Relaxed surfaces of CuInMg2Se4 (I-42m)

Miller indices refer to the conventional cell with roughly a = 5.9 Å, c = 11.7 Å. A slab's termination, or an adsorbate's site, needn't be the most stable one. Unless it was free, the lattice is the bulk crystal's, which may come from another functional.

A (110) slab (3 Cu, 3 In, 6 Mg and 12 Se atoms), relaxed in r2SCAN with the first 8 atoms held:
24
Lattice="7.1941 0 0 -2.3714 6.792 0 0 0 24.8534" pbc="T T F"
Cu 0 0 11.335
Se -0.02 2.445 11.335
In 2.411 3.396 11.335
Se 2.508 6.005 11.335
Se -1.204 5.963 13.317
Mg 3.597 0 13.418
Mg -1.186 3.396 13.418
Se 3.579 2.567 13.518
Se 0.076 2.644 7.035
Se 2.352 5.849 7.035
In 6.88 0.223 7.685
Cu 2.072 3.637 7.785
Se 3.637 2.526 9.2
Mg -1.12 3.381 9.176
Mg 1.261 6.735 9.176
Se -1.148 5.923 9.422
In 7.14 0.039 15.481
Se 0.142 2.637 15.493
Se 2.38 5.789 15.493
Cu 2.626 3.243 15.682
Mg 3.302 0.32 17.116
Mg 5.609 3.569 17.116
Se -1.288 6.023 17.665
Se 3.45 2.659 17.841

A (102) slab (5 Cu, 5 In, 10 Mg and 20 Se atoms), relaxed in r2SCAN:
40
Lattice="5.8902 0 0 0 16.6256 0 0 0 22.8028" pbc="T T F"
Se 1.477 8.317 7.045
Se 1.364 16.549 7.036
Se 1.508 12.409 7.063
Se 1.441 4.096 7.198
Cu 2.455 10.375 7.715
Mg 2.695 14.468 7.664
Mg 2.665 6.255 7.764
In 2.574 1.922 7.918
Se 4.406 10.435 9.116
Mg 0.135 12.447 9.148
In 0.125 8.403 9.219
Cu 0.345 16.61 9.229
Se 4.641 14.662 9.285
Mg 0.022 4.147 9.36
Se 4.611 1.915 9.462
Se 4.487 6.247 9.466
Mg 3.052 10.408 11.249
Se 1.611 4.184 11.392
Cu 2.968 6.226 11.401
Se 1.611 8.268 11.411
Se 1.499 12.46 11.426
In 3.12 14.539 11.401
Se 1.499 16.617 11.376
Mg 3.052 2.044 11.554
Se 4.487 6.205 13.337
Se 4.611 10.537 13.341
Mg 0.022 8.304 13.442
Se 4.641 14.416 13.517
In 0.125 4.049 13.583
Cu 0.345 12.468 13.574
Mg 0.135 0.005 13.654
Se 4.406 2.017 13.686
In 2.574 10.53 14.885
Mg 2.665 6.197 15.038
Cu 2.455 2.077 15.088
Mg 2.695 14.609 15.139
Se 1.441 8.356 15.605
Se 1.508 0.043 15.74
Se 1.477 4.135 15.757
Se 1.364 12.529 15.767

A (101) slab (6 Cu, 6 In, 12 Mg and 24 Se atoms), relaxed in r2SCAN with the first 22 atoms held:
48
Lattice="7.1941 0 0 -2.3714 10.7481 0 0 0 30.132" pbc="T T F"
Se -0.097 1.579 11.824
Se 2.315 6.953 11.824
Cu 4.783 1.082 12.434
Cu 0 6.456 12.434
Se 3.616 3.142 13.044
Se -1.167 8.516 13.044
Mg 1.186 2.696 13.75
Mg 3.597 8.07 13.75
Se 0.02 4.911 14.329
Se 2.431 10.285 14.329
In 4.783 4.31 15.066
In 0 9.684 15.066
Se 1.204 1.152 15.803
Se 3.616 6.526 15.803
Mg 5.968 0.55 16.382
Mg 1.186 5.924 16.382
Se 4.686 2.661 17.088
Se -0.097 8.035 17.088
Cu 2.371 2.164 17.698
Cu 4.783 7.538 17.698
Se 1.204 4.224 18.308
Se 3.616 9.598 18.308
Se 1.334 7.655 7.548
Se 6.085 2.311 7.624
Cu 6.76 0.267 8.224
Mg -0.718 7.09 8.728
Mg 3.963 1.833 8.907
Se 2.49 3.855 8.992
Se 4.866 9.03 9.172
In 2.33 8.472 9.693
In 0.124 3.194 9.759
Se -1.146 5.38 10.536
Se 1.267 10.736 10.575
Mg 3.568 4.84 11.092
Mg -1.18 10.233 11.154
Mg 5.993 3.739 19.045
Mg 1.187 9.181 18.975
Se 2.335 0.595 19.6
Se 4.733 5.957 19.554
In 7.055 0.098 20.368
In 2.332 5.236 20.435
Se 1.052 7.518 20.964
Se 5.983 2.289 21.143
Mg 3.483 2.081 21.309
Mg -1.463 7.39 21.341
Cu 2.831 8.499 21.935
Se 2.403 3.911 22.542
Se 4.797 9.367 22.551

A (211) slab (4 Cu, 4 In, 8 Mg and 16 Se atoms), relaxed in r2SCAN with the first 12 atoms held:
32
Lattice="7.1941 0 0 -0.04 11.0065 0 0 0 24.3383" pbc="T T F"
Cu 2.371 6.287 10.383
Se 0.057 7.015 10.681
Mg 1.186 2.355 11.025
Se 5.95 3.084 11.432
In 7.154 9.43 11.668
Se 4.723 10.311 12.028
Mg 5.968 5.499 12.31
Se 3.539 6.304 12.531
Cu 4.783 1.567 12.953
Se 2.468 2.296 13.251
Mg 3.557 8.642 13.596
Se 1.127 9.371 14.002
Se 6.038 4.949 7.47
Se 4.633 0.781 7.823
Mg 1.115 5.794 8.262
Se 3.025 7.805 8.52
Cu 6.604 0.314 8.744
In 4.938 3.073 9.014
Mg 5.09 6.585 9.136
Se 2.461 3.968 9.411
Mg 3.625 10.132 9.601
Se 1.207 11.005 10.002
In 2.417 4.687 14.379
Se 7.131 5.581 14.578
Cu 6.696 7.908 14.908
Mg 1.252 0.798 15.025
Se 6.012 1.611 15.072
Mg 5.554 3.99 15.812
Se 4.689 8.468 15.895
In 4.344 10.946 16.255
Se 3.46 4.917 16.629
Se 2.327 0.812 17.274
